Relaxed surfaces of Co4AsP3 (P21/m)

Miller indices refer to the conventional cell with roughly a = 7.5 Å, b = 3.3 Å, c = 7.6 Å, beta = 95.6°. A slab's termination, or an adsorbate's site, needn't be the most stable one. Unless it was free, the lattice is the bulk crystal's, which may come from another functional.

A (001) slab (2 As, 8 Co and 6 P atoms), relaxed in RPBE:
16
Lattice="3.3379 0 0 0 7.6564 0 0 0 20.8421" pbc="T T F"
As 0.834 1.684 7.001
P 0.834 4.875 7.643
Co 2.503 3.333 7.854
Co 0.834 7.084 7.978
Co 2.503 5.387 9.327
P 2.503 7.653 9.312
Co 0.834 1.596 9.381
P 2.503 3.161 10.004
P 0.834 5.181 10.838
P 0.834 0.689 11.53
Co 0.834 2.955 11.516
Co 2.503 6.746 11.461
Co 2.503 1.258 12.864
Co 0.834 5.009 12.988
P 2.503 3.467 13.2
As 2.503 6.658 13.841

A (001) slab with H added as an adsorbate (4 As, 16 Co, 1 H and 12 P atoms), relaxed in RPBE with the first 16 atoms held:
33
Lattice="6.6757 0 0 0 7.6564 0 0 0 20.8421" pbc="T T F"
As 0.834 1.684 5.751
As 4.172 1.684 5.751
P 0.834 4.875 6.393
P 4.172 4.875 6.393
Co 2.503 3.333 6.604
Co 5.841 3.333 6.604
Co 0.834 7.084 6.728
Co 4.172 7.084 6.728
Co 0.834 1.596 8.131
Co 4.172 1.596 8.131
Co 2.503 5.387 8.077
Co 5.841 5.387 8.077
P 2.503 7.653 8.062
P 5.841 7.653 8.062
P 2.503 3.161 8.754
P 5.841 3.161 8.754
P 0.834 5.192 9.581
P 4.172 5.168 9.586
P 0.834 0.65 10.163
Co 0.834 2.988 10.23
Co 2.532 6.757 10.227
Co 5.813 6.757 10.227
Co 4.172 2.915 10.305
P 4.172 0.704 10.382
Co 2.278 1.258 11.675
Co 6.066 1.258 11.675
Co 0.834 5.029 11.73
Co 4.172 4.989 11.728
P 2.472 3.476 11.953
P 5.873 3.476 11.953
H 0.834 1.211 12.581
As 2.507 6.618 12.604
As 5.838 6.618 12.604

A (001) slab with H added as an adsorbate (4 As, 16 Co, 1 H and 12 P atoms), relaxed in RPBE with the first 16 atoms held:
33
Lattice="6.6757 0 0 0 7.6564 0 0 0 20.8421" pbc="T T F"
As 0.834 1.684 5.751
As 4.172 1.684 5.751
P 0.834 4.875 6.393
P 4.172 4.875 6.393
Co 2.503 3.333 6.604
Co 5.841 3.333 6.604
Co 0.834 7.084 6.728
Co 4.172 7.084 6.728
Co 0.834 1.596 8.131
Co 4.172 1.596 8.131
Co 2.503 5.387 8.077
Co 5.841 5.387 8.077
P 2.503 7.653 8.062
P 5.841 7.653 8.062
P 2.503 3.161 8.754
P 5.841 3.161 8.754
P 0.841 5.186 9.591
P 4.165 5.186 9.591
Co 5.841 6.724 10.211
Co 2.503 6.763 10.197
P 0.82 0.687 10.271
P 4.187 0.687 10.271
Co 0.834 2.958 10.28
Co 4.173 2.958 10.28
Co 5.841 1.237 11.583
Co 2.503 1.254 11.589
Co 0.968 5.047 11.739
Co 4.039 5.047 11.739
P 2.503 3.416 11.936
P 5.841 3.593 11.979
As 5.841 6.603 12.59
As 2.503 6.744 12.603
H 5.841 3.058 13.32

A (001) slab with H added as an adsorbate (4 As, 16 Co, 1 H and 12 P atoms), relaxed in RPBE with the first 16 atoms held:
33
Lattice="6.6757 0 0 0 7.6564 0 0 0 20.8421" pbc="T T F"
As 0.834 1.684 5.751
As 4.172 1.684 5.751
P 0.834 4.875 6.393
P 4.172 4.875 6.393
Co 2.503 3.333 6.604
Co 5.841 3.333 6.604
Co 0.834 7.084 6.728
Co 4.172 7.084 6.728
Co 0.834 1.596 8.131
Co 4.172 1.596 8.131
Co 2.503 5.387 8.077
Co 5.841 5.387 8.077
P 2.503 7.653 8.062
P 5.841 7.653 8.062
P 2.503 3.161 8.754
P 5.841 3.161 8.754
P 0.829 5.184 9.593
P 4.178 5.185 9.593
Co 2.502 6.736 10.236
Co 5.841 6.751 10.205
P 0.842 0.684 10.275
P 4.165 0.683 10.273
Co 0.849 2.956 10.266
Co 4.158 2.957 10.265
Co 2.504 1.233 11.626
Co 5.839 1.236 11.603
Co 0.715 5.013 11.748
Co 4.292 5.013 11.748
P 5.841 3.4 11.938
P 2.504 3.559 11.93
As 2.502 6.602 12.614
As 5.841 6.711 12.605
H 2.504 2.425 12.973
